Relaxed crystal structures

ZrAs (P63/mmc), relaxed in r2SCAN:
{"group": "P6_3/mmc", "cell": {"a": 3.831, "c": 6.592}, "sites": [["Zr", "2a", 0, 0, 0], ["As", "2c", "1/3", "2/3", 0.25]]}
